Relaxed structures from a DFT study of Re on Ru's site at the basal ⟨a⟩ edge dislocation in Ru (P63/mmc)

They can include metastable forms and reference structures, such as a clean host or a free molecule. Learned potentials proposed many of the starting structures, and made any amorphous part.

The defect in the dipole's cell (ReRu743), relaxed in PBEsol with the first 498 atoms held:
744
Lattice="41.8698 0 0 0.0729 25.5336 2.3305 0 0 9.3219" pbc="T T T"
Ru 9.901 5.577 0.554
Ru 4.471 1.298 0.74
Ru 15.733 1.311 0.733
Ru 7.262 1.406 0.698
Ru 10.095 1.443 0.69
Ru 12.938 1.419 0.696
Ru 4.173 5.471 0.749
Ru 16.022 5.474 0.738
Ru 7.103 5.578 0.681
Ru 13.245 5.621 0.669
Ru 24.102 0.865 0.804
Ru 21.319 1.009 0.784
Ru 1.676 1.15 0.764
Ru 18.534 1.159 0.763
Ru 29.698 4.915 0.788
Ru 32.416 4.92 0.789
Ru 26.981 4.971 0.786
Ru 24.264 5.072 0.781
Ru 37.849 5.077 0.781
Ru 21.541 5.201 0.775
Ru 40.57 5.202 0.775
Ru 1.43 5.335 0.768
Ru 18.815 5.339 0.767
Ru 8.628 3.496 1.405
Ru 11.547 3.532 1.365
Ru 0.19 3.17 1.537
Ru 20.036 3.173 1.536
Ru 2.963 3.311 1.514
Ru 17.249 3.324 1.504
Ru 5.788 3.47 1.456
Ru 14.428 3.473 1.461
Ru 31.063 7.032 1.546
Ru 25.691 7.139 1.548
Ru 28.376 7.061 1.546
Ru 33.751 7.065 1.547
Ru 36.436 7.144 1.549
Ru 25.809 11.398 1.529
Ru 23.187 11.537 1.545
Ru 23.345 15.846 1.531
Ru 25.554 2.906 1.566
Ru 22.799 3.031 1.552
Ru 23.013 7.254 1.551
Ru 39.115 7.257 1.551
Ru 20.35 7.39 1.56
Ru 41.782 7.389 1.557
Ru 2.553 7.53 1.575
Ru 17.712 7.539 1.58
Ru 5.15 7.698 1.622
Ru 15.136 7.723 1.636
Ru 20.576 11.691 1.563
Ru 41.578 11.687 1.561
Ru 2.316 11.837 1.58
Ru 17.971 11.848 1.583
Ru 4.92 11.984 1.602
Ru 15.368 11.998 1.605
Ru 7.533 12.089 1.621
Ru 10.146 12.115 1.636
Ru 12.755 12.094 1.623
Ru 20.738 16.004 1.55
Ru 18.112 16.15 1.561
Ru 4.835 16.262 1.568
Ru 7.493 16.35 1.574
Ru 15.468 16.273 1.569
Ru 10.153 16.38 1.577
Ru 12.812 16.356 1.575
Ru 7.663 7.888 1.708
Ru 12.62 7.874 1.74
Ru 10.159 7.818 1.769
Ru 11.422 5.6 2.842
Ru 8.68 5.588 2.918
Ru 8.665 1.425 3.028
Ru 11.523 1.447 3.008
Ru 14.332 1.374 3.049
Ru 5.598 5.536 3.048
Ru 25.491 0.802 3.143
Ru 22.711 0.936 3.125
Ru 19.927 1.083 3.104
Ru 3.072 1.224 3.084
Ru 17.135 1.235 3.081
Ru 5.876 1.366 3.051
Ru 28.34 4.937 3.118
Ru 31.057 4.91 3.119
Ru 25.622 5.018 3.114
Ru 36.492 5.023 3.114
Ru 22.904 5.135 3.109
Ru 39.209 5.138 3.109
Ru 0.062 5.268 3.103
Ru 20.179 5.269 3.102
Ru 2.804 5.402 3.094
Ru 17.424 5.408 3.087
Ru 14.637 5.551 3.055
Ru 28.409 9.181 3.082
Ru 31.069 9.156 3.08
Ru 33.728 9.185 3.083
Ru 25.753 9.265 3.088
Ru 36.386 9.271 3.089
Ru 23.11 9.389 3.096
Ru 39.031 9.393 3.096
Ru 20.483 9.535 3.108
Ru 41.662 9.532 3.106
Ru 2.405 9.682 3.123
Ru 17.877 9.694 3.126
Ru 23.251 13.691 3.074
Ru 20.646 13.848 3.094
Ru 2.259 13.991 3.11
Ru 18.035 14.002 3.112
Ru 4.883 14.128 3.126
Ru 15.413 14.139 3.127
Ru 7.516 14.218 3.138
Ru 12.781 14.225 3.141
Ru 10.149 14.255 3.145
Ru 23.505 17.998 3.076
Ru 20.871 18.149 3.099
Ru 18.208 18.285 3.106
Ru 4.784 18.389 3.108
Ru 15.529 18.399 3.109
Ru 7.47 18.469 3.11
Ru 10.157 18.503 3.111
Ru 12.845 18.476 3.11
Ru 21.185 22.365 3.122
Ru 18.419 22.509 3.104
Ru 4.67 22.621 3.091
Ru 15.664 22.633 3.09
Ru 7.418 22.709 3.08
Ru 10.166 22.745 3.076
Ru 12.916 22.717 3.08
Ru 4.992 9.849 3.151
Ru 15.295 9.866 3.158
Ru 7.577 9.971 3.202
Ru 10.145 9.992 3.228
Ru 12.716 9.982 3.209
Ru 10.095 3.496 3.707
Ru 12.965 3.523 3.729
Ru 4.374 3.387 3.818
Ru 15.847 3.402 3.819
Ru 7.219 3.535 3.766
Ru 6.004 24.78 3.836
Ru 14.339 24.794 3.835
Ru 8.776 24.852 3.818
Ru 11.563 24.857 3.816
Ru 26.929 2.857 3.902
Ru 24.178 2.965 3.89
Ru 21.42 3.101 3.875
Ru 40.679 3.101 3.876
Ru 1.574 3.241 3.858
Ru 18.645 3.248 3.851
Ru 29.719 7.038 3.877
Ru 32.407 7.041 3.877
Ru 27.032 7.095 3.877
Ru 35.094 7.098 3.878
Ru 24.351 7.192 3.88
Ru 37.776 7.198 3.88
Ru 21.679 7.32 3.885
Ru 40.451 7.322 3.884
Ru 1.236 7.458 3.894
Ru 19.028 7.463 3.896
Ru 3.858 7.61 3.922
Ru 16.419 7.627 3.931
Ru 27.124 11.348 3.852
Ru 24.496 11.463 3.868
Ru 21.881 11.614 3.884
Ru 1.012 11.762 3.901
Ru 19.273 11.769 3.903
Ru 3.618 11.914 3.922
Ru 16.671 11.926 3.925
Ru 6.225 12.043 3.942
Ru 14.065 12.057 3.946
Ru 22.046 15.927 3.871
Ru 19.427 16.079 3.886
Ru 3.511 16.205 3.895
Ru 16.792 16.215 3.895
Ru 6.163 16.311 3.901
Ru 14.141 16.321 3.902
Ru 8.823 16.374 3.906
Ru 11.482 16.376 3.906
Ru 22.414 20.2 3.89
Ru 19.677 20.339 3.882
Ru 3.369 20.455 3.876
Ru 16.955 20.466 3.876
Ru 6.086 20.557 3.871
Ru 8.803 20.618 3.868
Ru 11.521 20.618 3.868
Ru 14.239 20.567 3.871
Ru 22.684 24.381 3.895
Ru 19.899 24.53 3.872
Ru 3.228 24.663 3.855
Ru 17.116 24.674 3.852
Ru 6.408 7.809 3.983
Ru 13.884 7.835 4.021
Ru 8.841 12.116 3.961
Ru 11.449 12.112 3.962
Ru 8.9 7.882 4.086
Ru 11.399 7.853 4.086
Ru 10.269 5.571 5.209
Ru 13.051 5.58 5.301
Ru 21.319 1.009 5.445
Ru 1.677 1.151 5.426
Ru 18.533 1.158 5.423
Ru 4.471 1.296 5.399
Ru 15.732 1.314 5.398
Ru 7.263 1.408 5.362
Ru 10.099 1.441 5.35
Ru 12.938 1.415 5.354
Ru 29.699 4.918 5.45
Ru 32.417 4.917 5.449
Ru 26.981 4.971 5.446
Ru 24.264 5.072 5.442
Ru 37.85 5.078 5.442
Ru 21.542 5.2 5.436
Ru 40.57 5.203 5.437
Ru 1.424 5.335 5.429
Ru 18.805 5.34 5.428
Ru 4.2 5.466 5.408
Ru 16.055 5.485 5.403
Ru 6.974 5.611 5.356
Ru 27.08 9.217 5.416
Ru 29.738 9.161 5.411
Ru 32.398 9.161 5.412
Ru 35.058 9.222 5.416
Ru 24.429 9.324 5.422
Ru 37.711 9.328 5.423
Ru 21.794 9.461 5.431
Ru 40.349 9.462 5.431
Ru 1.101 9.605 5.444
Ru 19.177 9.613 5.447
Ru 24.552 13.614 5.393
Ru 21.949 13.77 5.415
Ru 19.341 13.926 5.434
Ru 3.57 14.062 5.449
Ru 22.193 18.076 5.422
Ru 19.542 18.219 5.433
Ru 3.444 18.335 5.437
Ru 16.87 18.346 5.438
Ru 6.126 18.435 5.439
Ru 14.188 18.442 5.44
Ru 8.813 18.493 5.441
Ru 11.502 18.498 5.441
Ru 19.799 22.439 5.442
Ru 3.295 22.563 5.428
Ru 17.041 22.574 5.428
Ru 6.044 22.671 5.416
Ru 8.793 22.734 5.408
Ru 11.54 22.739 5.406
Ru 14.29 22.681 5.415
Ru 24.102 0.865 5.465
Ru 3.703 9.761 5.466
Ru 16.585 9.782 5.469
Ru 6.28 9.925 5.505
Ru 14.003 9.938 5.516
Ru 16.725 14.076 5.45
Ru 6.198 14.183 5.463
Ru 8.833 14.246 5.474
Ru 14.098 14.19 5.466
Ru 11.465 14.251 5.474
Ru 22.573 22.291 5.466
Ru 8.864 9.995 5.552
Ru 11.425 9.997 5.553
Ru 8.654 3.524 6.037
Ru 5.778 3.46 6.131
Ru 11.563 3.492 6.06
Ru 14.411 3.491 6.104
Ru 10.173 24.868 6.145
Ru 25.555 2.905 6.227
Ru 22.8 3.03 6.213
Ru 0.189 3.17 6.199
Ru 20.034 3.174 6.195
Ru 2.968 3.313 6.171
Ru 17.253 3.323 6.17
Ru 31.063 7.032 6.207
Ru 25.691 7.139 6.209
Ru 28.375 7.061 6.207
Ru 33.75 7.065 6.208
Ru 36.436 7.144 6.209
Ru 23.013 7.254 6.212
Ru 39.115 7.258 6.212
Ru 20.35 7.39 6.219
Ru 41.782 7.389 6.219
Ru 2.556 7.528 6.234
Ru 17.717 7.541 6.242
Ru 25.809 11.4 6.19
Ru 23.187 11.538 6.206
Ru 20.576 11.691 6.224
Ru 41.578 11.687 6.222
Ru 2.316 11.837 6.241
Ru 17.971 11.849 6.244
Ru 23.345 15.846 6.192
Ru 20.739 16.005 6.21
Ru 18.112 16.15 6.222
Ru 4.835 16.262 6.229
Ru 7.493 16.349 6.235
Ru 15.468 16.273 6.23
Ru 10.152 16.38 6.238
Ru 12.812 16.356 6.235
Ru 21.04 20.27 6.215
Ru 18.316 20.404 6.209
Ru 4.727 20.509 6.204
Ru 15.597 20.52 6.204
Ru 7.445 20.594 6.2
Ru 10.162 20.626 6.198
Ru 12.879 20.6 6.2
Ru 24.083 24.305 6.236
Ru 21.291 24.456 6.213
Ru 18.507 24.604 6.193
Ru 4.617 24.726 6.174
Ru 15.727 24.736 6.174
Ru 7.388 24.823 6.159
Ru 12.949 24.831 6.153
Ru 5.148 7.696 6.282
Ru 15.139 7.734 6.302
Ru 4.92 11.984 6.263
Ru 15.369 11.998 6.266
Ru 7.533 12.088 6.28
Ru 10.145 12.115 6.297
Ru 12.755 12.094 6.286
Ru 10.139 7.82 6.431
Ru 7.669 7.877 6.381
Ru 12.633 7.89 6.387
Ru 8.727 5.606 7.514
Ru 11.46 5.591 7.553
Ru 3.073 1.223 7.745
Ru 17.135 1.237 7.741
Ru 5.872 1.363 7.715
Ru 8.673 1.441 7.674
Ru 11.529 1.432 7.689
Ru 14.325 1.382 7.705
Ru 5.578 5.539 7.727
Ru 14.614 5.551 7.693
Ru 28.409 9.181 7.743
Ru 31.068 9.156 7.74
Ru 33.728 9.184 7.744
Ru 25.753 9.266 7.749
Ru 23.251 13.691 7.735
Ru 23.509 18.001 7.739
Ru 7.418 22.709 7.742
Ru 10.167 22.744 7.737
Ru 12.915 22.716 7.74
Ru 25.493 0.8 7.807
Ru 22.712 0.935 7.785
Ru 19.926 1.083 7.765
Ru 28.34 4.937 7.779
Ru 31.057 4.91 7.78
Ru 25.622 5.018 7.775
Ru 36.492 5.023 7.775
Ru 22.904 5.135 7.77
Ru 39.209 5.138 7.77
Ru 0.06 5.268 7.764
Ru 20.178 5.269 7.763
Ru 2.807 5.401 7.752
Ru 17.427 5.41 7.752
Ru 36.386 9.271 7.75
Ru 23.109 9.389 7.757
Ru 39.031 9.393 7.757
Ru 20.483 9.535 7.768
Ru 41.662 9.532 7.768
Ru 2.405 9.682 7.783
Ru 17.878 9.694 7.788
Ru 4.992 9.846 7.812
Ru 15.296 9.871 7.82
Ru 20.646 13.849 7.755
Ru 2.259 13.991 7.771
Ru 18.035 14.002 7.772
Ru 4.883 14.127 7.786
Ru 15.413 14.14 7.789
Ru 7.516 14.219 7.8
Ru 12.781 14.225 7.801
Ru 10.149 14.255 7.806
Ru 20.871 18.149 7.758
Ru 18.207 18.285 7.767
Ru 4.785 18.389 7.769
Ru 15.53 18.399 7.77
Ru 7.469 18.47 7.771
Ru 10.158 18.503 7.772
Ru 12.845 18.476 7.771
Ru 21.182 22.366 7.782
Ru 18.419 22.508 7.765
Ru 4.671 22.622 7.751
Ru 15.664 22.633 7.752
Ru 7.572 9.978 7.861
Ru 10.147 9.992 7.889
Ru 12.711 9.979 7.872
Ru 7.233 3.523 8.403
Ru 10.09 3.501 8.373
Ru 12.978 3.547 8.415
Ru 21.419 3.101 8.536
Ru 40.678 3.101 8.538
Ru 1.576 3.241 8.517
Ru 18.647 3.249 8.515
Ru 4.365 3.387 8.488
Ru 15.836 3.402 8.469
Ru 29.719 7.039 8.538
Ru 32.407 7.04 8.538
Ru 27.032 7.094 8.539
Ru 35.094 7.1 8.539
Ru 24.351 7.193 8.541
Ru 37.776 7.197 8.541
Ru 21.679 7.32 8.545
Ru 40.451 7.322 8.545
Ru 27.124 11.346 8.514
Ru 24.496 11.464 8.529
Ru 21.881 11.613 8.545
Ru 22.045 15.927 8.533
Ru 19.428 16.078 8.547
Ru 19.678 20.338 8.543
Ru 3.37 20.455 8.537
Ru 16.956 20.466 8.537
Ru 6.086 20.557 8.532
Ru 8.803 20.615 8.529
Ru 11.521 20.622 8.529
Ru 14.238 20.566 8.532
Ru 19.899 24.531 8.533
Ru 3.229 24.663 8.515
Ru 17.116 24.675 8.513
Ru 6.003 24.781 8.498
Ru 8.778 24.85 8.479
Ru 14.338 24.793 8.495
Ru 11.565 24.858 8.479
Ru 26.929 2.857 8.563
Ru 24.178 2.964 8.551
Ru 1.237 7.458 8.554
Ru 19.03 7.463 8.559
Ru 3.858 7.607 8.583
Ru 16.42 7.631 8.595
Ru 1.012 11.762 8.562
Ru 19.273 11.769 8.564
Ru 3.618 11.912 8.583
Ru 16.671 11.928 8.587
Ru 6.224 12.047 8.604
Ru 8.841 12.112 8.62
Ru 11.449 12.118 8.625
Ru 14.064 12.053 8.607
Ru 3.511 16.204 8.556
Ru 16.792 16.216 8.557
Ru 6.163 16.312 8.562
Ru 14.141 16.32 8.564
Ru 8.823 16.373 8.567
Ru 11.483 16.377 8.567
Ru 22.405 20.2 8.551
Ru 22.684 24.38 8.554
Ru 6.411 7.811 8.66
Ru 13.888 7.837 8.66
Ru 8.905 7.877 8.739
Ru 11.405 7.865 8.753
Ru 27.08 9.218 10.076
Ru 29.738 9.159 10.072
Ru 32.398 9.162 10.073
Ru 35.058 9.221 10.077
Ru 24.429 9.323 10.083
Ru 37.71 9.328 10.084
Ru 21.794 9.461 10.093
Ru 40.349 9.461 10.092
Ru 1.102 9.605 10.105
Ru 19.177 9.613 10.107
Ru 3.701 9.763 10.126
Ru 16.581 9.779 10.133
Ru 24.551 13.611 10.053
Ru 21.949 13.771 10.076
Ru 19.341 13.926 10.095
Ru 3.57 14.063 10.11
Ru 16.725 14.075 10.112
Ru 6.198 14.181 10.124
Ru 8.833 14.248 10.134
Ru 11.465 14.249 10.136
Ru 14.098 14.192 10.126
Ru 22.192 18.076 10.081
Ru 19.542 18.219 10.095
Ru 3.444 18.335 10.098
Ru 16.87 18.346 10.099
Ru 6.126 18.434 10.101
Ru 14.188 18.444 10.101
Ru 8.813 18.495 10.102
Ru 11.502 18.497 10.102
Ru 22.571 22.291 10.124
Ru 19.8 22.439 10.104
Ru 3.295 22.563 10.089
Ru 17.041 22.575 10.089
Ru 6.044 22.671 10.077
Ru 8.793 22.735 10.068
Ru 11.541 22.739 10.069
Ru 14.289 22.68 10.076
Ru 6.283 9.923 10.167
Ru 14.004 9.938 10.177
Ru 8.863 10.001 10.21
Ru 11.424 9.991 10.218
Ru 4.617 24.724 10.837
Ru 15.725 24.739 10.833
Ru 7.392 24.823 10.816
Ru 12.953 24.833 10.817
Ru 10.167 24.869 10.807
Ru 21.041 20.27 10.877
Ru 18.316 20.404 10.87
Ru 4.728 20.509 10.865
Ru 15.597 20.52 10.865
Ru 7.445 20.593 10.861
Ru 10.162 20.626 10.859
Ru 12.88 20.6 10.861
Ru 24.082 24.303 10.898
Ru 21.292 24.456 10.874
Ru 18.506 24.604 10.854
Ru 26.88 0.744 0.822
Ru 29.652 0.679 0.838
Ru 32.44 0.686 0.84
Ru 35.215 0.754 0.821
Ru 37.991 0.871 0.802
Ru 40.768 1.008 0.784
Ru 35.133 4.976 0.786
Ru 31.075 15.54 1.428
Ru 28.509 15.557 1.447
Ru 28.44 11.311 1.517
Ru 31.072 11.28 1.511
Ru 33.705 11.313 1.518
Ru 36.338 11.406 1.531
Ru 38.962 11.541 1.546
Ru 33.649 15.547 1.454
Ru 25.925 15.668 1.498
Ru 36.228 15.685 1.506
Ru 38.814 15.849 1.535
Ru 28.303 2.821 1.577
Ru 31.05 2.792 1.58
Ru 33.801 2.826 1.576
Ru 36.549 2.912 1.567
Ru 39.301 3.034 1.553
Ru 41.428 16 1.551
Ru 2.189 16.139 1.561
Ru 28.589 17.65 2.93
Ru 31.076 17.699 2.889
Ru 33.547 17.657 2.933
Ru 28.466 13.443 3.032
Ru 31.075 13.416 3.021
Ru 33.689 13.445 3.037
Ru 26.083 17.806 3.017
Ru 36.073 17.837 3.038
Ru 36.602 0.809 3.144
Ru 39.379 0.938 3.124
Ru 0.287 1.079 3.105
Ru 33.775 4.941 3.117
Ru 25.853 13.54 3.052
Ru 36.301 13.547 3.055
Ru 38.905 13.695 3.077
Ru 41.513 13.844 3.095
Ru 38.661 18.008 3.086
Ru 41.309 18.142 3.099
Ru 2.104 18.274 3.107
Ru 23.966 22.216 3.148
Ru 38.251 22.22 3.148
Ru 41.03 22.363 3.119
Ru 1.917 22.498 3.105
Ru 28.269 0.705 3.164
Ru 31.046 0.67 3.172
Ru 33.83 0.713 3.161
Ru 26.805 22.048 3.212
Ru 35.433 22.075 3.193
Ru 29.66 22.038 3.259
Ru 32.564 22.012 3.28
Ru 29.756 11.285 3.844
Ru 32.388 11.289 3.844
Ru 29.796 15.54 3.764
Ru 32.358 15.534 3.767
Ru 27.218 15.601 3.803
Ru 34.941 15.61 3.813
Ru 24.637 15.757 3.849
Ru 29.678 2.797 3.911
Ru 32.425 2.801 3.909
Ru 35.175 2.863 3.902
Ru 37.924 2.97 3.891
Ru 35.023 11.35 3.855
Ru 37.652 11.471 3.869
Ru 40.271 11.614 3.884
Ru 37.518 15.771 3.852
Ru 40.119 15.927 3.874
Ru 0.871 16.07 3.886
Ru 25.168 20.055 3.914
Ru 37.011 20.07 3.916
Ru 39.802 20.197 3.89
Ru 0.645 20.329 3.882
Ru 25.486 24.224 3.92
Ru 36.75 24.244 3.922
Ru 39.543 24.382 3.894
Ru 0.45 24.524 3.874
Re 34.225 19.933 3.968
Ru 28.15 19.955 4.009
Ru 28.281 24.12 3.964
Ru 31.116 24.098 3.969
Ru 33.953 24.126 3.959
Ru 30.977 19.96 4.107
Ru 29.82 17.678 5.234
Ru 32.318 17.652 5.227
Ru 27.338 17.704 5.301
Ru 34.809 17.722 5.339
Ru 40.768 1.008 5.445
Ru 35.133 4.978 5.446
Ru 29.771 13.423 5.356
Ru 32.379 13.417 5.357
Ru 27.157 13.481 5.372
Ru 34.996 13.489 5.376
Ru 37.603 13.617 5.396
Ru 40.209 13.77 5.417
Ru 0.95 13.918 5.434
Ru 24.803 17.912 5.387
Ru 37.36 17.922 5.396
Ru 39.983 18.075 5.425
Ru 0.769 18.209 5.435
Ru 0.54 22.431 5.443
Ru 26.879 0.743 5.482
Ru 29.655 0.679 5.501
Ru 32.441 0.685 5.5
Ru 35.217 0.756 5.482
Ru 37.991 0.87 5.464
Ru 25.372 22.137 5.499
Ru 36.847 22.149 5.502
Ru 39.643 22.29 5.462
Ru 28.259 22.009 5.588
Ru 31.127 22.039 5.608
Ru 33.998 22.002 5.558
Ru 31.075 15.542 6.091
Ru 28.505 15.554 6.109
Ru 33.642 15.556 6.116
Ru 28.303 2.82 6.237
Ru 31.052 2.791 6.241
Ru 33.8 2.827 6.237
Ru 36.549 2.912 6.227
Ru 39.301 3.034 6.214
Ru 28.44 11.312 6.177
Ru 31.072 11.279 6.172
Ru 33.705 11.315 6.179
Ru 36.338 11.403 6.192
Ru 38.963 11.542 6.207
Ru 25.926 15.673 6.16
Ru 36.23 15.678 6.167
Ru 38.816 15.851 6.196
Ru 41.428 15.999 6.212
Ru 2.19 16.139 6.222
Ru 23.796 20.131 6.23
Ru 38.409 20.131 6.227
Ru 41.158 20.264 6.217
Ru 2.01 20.393 6.209
Ru 38.147 24.31 6.236
Ru 40.931 24.453 6.214
Ru 1.841 24.595 6.195
Ru 26.579 19.987 6.262
Ru 35.625 19.997 6.264
Ru 29.698 24.089 6.309
Ru 32.547 24.113 6.291
Ru 26.888 24.162 6.269
Ru 35.35 24.173 6.267
Ru 32.551 19.945 6.391
Ru 29.818 19.932 6.475
Ru 31.066 17.715 7.547
Ru 33.558 17.642 7.611
Ru 28.602 17.662 7.58
Ru 28.465 13.443 7.694
Ru 31.074 13.418 7.682
Ru 33.687 13.442 7.697
Ru 25.853 13.541 7.713
Ru 36.301 13.547 7.716
Ru 38.905 13.695 7.738
Ru 26.086 17.816 7.682
Ru 36.07 17.835 7.694
Ru 38.668 18.001 7.743
Ru 28.266 0.704 7.822
Ru 31.05 0.669 7.832
Ru 33.827 0.715 7.823
Ru 36.603 0.811 7.803
Ru 39.378 0.938 7.785
Ru 0.287 1.079 7.766
Ru 33.774 4.941 7.779
Ru 41.514 13.844 7.756
Ru 41.308 18.143 7.762
Ru 2.105 18.274 7.767
Ru 23.969 22.215 7.814
Ru 38.255 22.222 7.806
Ru 41.028 22.361 7.782
Ru 1.919 22.499 7.766
Ru 29.669 22.004 7.949
Ru 32.584 22.038 7.913
Ru 26.791 22.063 7.856
Ru 35.429 22.062 7.862
Ru 29.797 15.543 8.422
Ru 32.358 15.532 8.43
Ru 29.756 11.286 8.504
Ru 32.387 11.286 8.505
Ru 35.023 11.352 8.515
Ru 37.652 11.469 8.53
Ru 40.271 11.614 8.545
Ru 27.217 15.6 8.463
Ru 34.938 15.606 8.471
Ru 24.64 15.76 8.508
Ru 37.52 15.769 8.514
Ru 40.119 15.927 8.535
Ru 0.872 16.07 8.548
Ru 0.65 20.33 8.543
Ru 0.451 24.524 8.535
Ru 29.677 2.798 8.57
Ru 32.425 2.801 8.571
Ru 35.174 2.864 8.563
Ru 37.924 2.97 8.551
Ru 27.985 19.919 8.646
Ru 34.101 19.956 8.643
Ru 25.196 20.064 8.578
Ru 37.051 20.061 8.57
Ru 39.788 20.197 8.551
Ru 28.281 24.117 8.622
Ru 31.12 24.091 8.63
Ru 33.955 24.133 8.617
Ru 25.485 24.227 8.584
Ru 36.748 24.235 8.58
Ru 39.541 24.382 8.556
Ru 31.283 19.963 8.759
Ru 29.817 17.669 9.89
Ru 32.313 17.657 9.902
Ru 29.771 13.418 10.015
Ru 32.379 13.421 10.019
Ru 27.157 13.484 10.034
Ru 34.997 13.484 10.036
Ru 27.334 17.701 9.978
Ru 34.809 17.712 9.975
Ru 24.802 17.909 10.046
Ru 37.603 13.62 10.057
Ru 40.209 13.77 10.078
Ru 0.951 13.918 10.095
Ru 37.358 17.927 10.061
Ru 39.981 18.074 10.088
Ru 0.769 18.21 10.095
Ru 39.64 22.291 10.125
Ru 0.54 22.431 10.103
Ru 28.246 21.989 10.226
Ru 33.986 22.022 10.231
Ru 25.383 22.137 10.17
Ru 36.846 22.143 10.159
Ru 31.138 22.033 10.272
Ru 26.608 19.988 10.943
Ru 35.598 19.996 10.918
Ru 23.793 20.129 10.888
Ru 38.407 20.132 10.889
Ru 41.157 20.264 10.877
Ru 2.01 20.393 10.87
Ru 26.895 24.155 10.934
Ru 35.343 24.177 10.923
Ru 38.145 24.309 10.897
Ru 40.931 24.453 10.875
Ru 1.84 24.594 10.856
Ru 29.691 24.103 10.953
Ru 32.55 24.101 10.963
Ru 29.77 19.944 11.085
Ru 32.57 19.932 11.111
